Relaxed structures: Im-3m W(100) on R-3m PtCoO2(11-20)

6 cells of W(100) on 2 of PtCoO2(11-20), with [010] along [1-10-1]; the film is strained by +1.2% and −4.4% in the plane and +1.5% along its normal. The learned potential PET-MAD placed the film on the substrate, for up to three pairs of terminations. DFT then relaxed up to 6 Å on each side of the interface, with the rest of the substrate held and the rest of the film rigid, and the same atoms of each slab alone.

The interface (Co18O36Pt18W48), relaxed in r2SCAN+rVV10:
120
Lattice="1.6255 5.9398 0 -9.7527 0 0 0 0 38.4" pbc="T T F"
O -6.427 1.012 7.133
O -1.551 1.012 7.133
O -6.577 4.928 7.137
O -1.701 4.928 7.137
Co -4.877 0.002 7.179
Co 0 0.002 7.179
Pt -6.5 2.97 7.305
Pt -1.624 2.97 7.305
Co -5.689 5.939 8.441
Co -0.813 5.939 8.441
O -8.911 0.983 8.495
O -4.034 0.983 8.495
Pt -8.938 2.97 8.481
Pt -4.062 2.97 8.481
O -4.092 4.956 8.496
O 0.785 4.956 8.496
Co -4.876 0 9.905
Co 0 0 9.905
O -6.5 0.965 9.907
O -1.624 0.965 9.907
O -6.503 4.975 9.908
O -1.626 4.975 9.908
Pt -6.5 2.97 9.966
Pt -1.624 2.97 9.966
Co -7.315 0 11.301
Co -2.438 0 11.301
O -8.94 0.964 11.305
O -4.063 0.964 11.305
Pt -4.063 2.97 11.329
Pt 0.813 2.97 11.329
O -4.063 4.976 11.305
O 0.814 4.976 11.305
Co -4.876 0 12.705
Co 0 0 12.705
O -6.502 0.971 12.705
O -1.625 0.971 12.705
Pt -6.502 2.97 12.705
Pt -1.625 2.97 12.705
O -6.502 4.969 12.705
O -1.625 4.969 12.705
Co -2.449 0.008 14.1
O -8.924 0.969 14.107
O -4.088 0.965 14.133
Pt -8.919 2.97 14.1
Pt -4.085 2.969 14.13
O -4.063 4.97 14.142
O 0.812 4.97 14.098
Co -5.677 5.937 14.136
Pt -1.628 2.986 15.399
O -1.617 0.994 15.461
Pt -6.491 2.956 15.543
O -6.48 4.961 15.541
O -1.633 4.991 15.492
Co -8.122 5.938 15.507
Co -4.882 0.013 15.611
O -6.514 0.951 15.599
Pt -8.918 2.958 16.849
Co -2.45 0.046 16.876
O -8.956 0.962 16.9
O -4.049 0.999 16.939
Pt -4.089 2.972 16.926
O 0.787 4.971 16.865
Co -5.727 5.91 17.018
O -4.063 4.981 17.092
Pt -1.533 2.98 18.02
O -1.438 4.94 18.215
O -6.66 4.893 18.322
Co -0.097 0 18.398
O -1.679 0.967 18.39
Pt -6.588 2.898 18.355
O -6.9 0.956 18.568
Co -3.202 4.829 18.858
W -0.753 5.482 20.035
W -5.65 0.63 20.096
W -8.43 1.58 20.064
W -4.592 3.506 20.198
W -7.504 4.612 20.218
W -1.468 2.26 20.314
W -3.54 1.534 21.71
W 0.274 3.561 21.738
W -2.688 4.521 21.696
W -6.526 2.554 21.802
W -5.665 5.507 21.775
W -0.495 0.53 21.858
W -5.402 0.561 23.351
W -8.374 1.556 23.395
W -1.612 2.538 23.363
W -4.58 3.528 23.368
W -7.57 4.516 23.391
W -0.813 5.499 23.368
W -3.511 1.546 24.95
W -0.533 0.559 24.98
W -6.484 2.542 24.98
W 0.281 3.531 24.963
W -2.696 4.516 24.959
W -5.665 5.504 24.962
W -5.404 0.56 26.572
W -8.384 1.55 26.572
W -1.611 2.539 26.572
W -4.591 3.53 26.572
W -7.571 4.519 26.572
W -0.798 5.509 26.572
W -0.527 0.559 28.145
W -3.507 1.549 28.145
W -6.487 2.539 28.145
W 0.286 3.529 28.145
W -2.694 4.519 28.145
W -5.674 5.509 28.145
W -5.402 0.56 29.802
W -8.382 1.55 29.802
W -1.609 2.54 29.802
W -4.589 3.53 29.802
W -7.569 4.52 29.802
W -0.796 5.51 29.802
W -0.52 0.558 31.248
W -3.501 1.548 31.248
W -6.48 2.538 31.248
W 0.292 3.528 31.248
W -2.688 4.518 31.248
W -5.668 5.508 31.248

The strained slab of Im-3m W(100) alone (W48), relaxed in r2SCAN+rVV10:
48
Lattice="1.6255 5.9398 0 -9.7527 0 0 0 0 25.6" pbc="T T F"
W -4.928 0.781 7.296
W -7.616 1.314 7.295
W -1.135 2.761 7.296
W -3.823 3.293 7.295
W -7.095 4.741 7.296
W -0.031 5.274 7.295
W 0.082 0.578 8.826
W -2.874 1.517 8.826
W -5.878 2.558 8.826
W 0.919 3.497 8.826
W -2.085 4.538 8.826
W -5.041 5.477 8.826
W -4.788 0.56 10.427
W -7.757 1.535 10.427
W -0.995 2.54 10.427
W -3.964 3.515 10.427
W -6.955 4.52 10.427
W -0.171 5.495 10.427
W 0.095 0.552 12.025
W -2.887 1.544 12.026
W -5.865 2.532 12.025
W 0.906 3.524 12.026
W -2.073 4.512 12.025
W -5.054 5.503 12.026
W -4.782 0.553 13.631
W -7.762 1.543 13.631
W -0.99 2.533 13.631
W -3.97 3.523 13.631
W -6.949 4.513 13.631
W -0.177 5.503 13.631
W 0.094 0.553 15.203
W -2.886 1.543 15.203
W -5.866 2.533 15.203
W 0.907 3.523 15.203
W -2.073 4.513 15.203
W -5.053 5.503 15.203
W -4.78 0.553 16.861
W -7.76 1.543 16.861
W -0.988 2.533 16.861
W -3.968 3.523 16.861
W -6.947 4.513 16.861
W -0.175 5.503 16.861
W 0.101 0.552 18.307
W -2.879 1.542 18.307
W -5.859 2.532 18.307
W 0.914 3.522 18.307
W -2.066 4.512 18.307
W -5.046 5.502 18.307
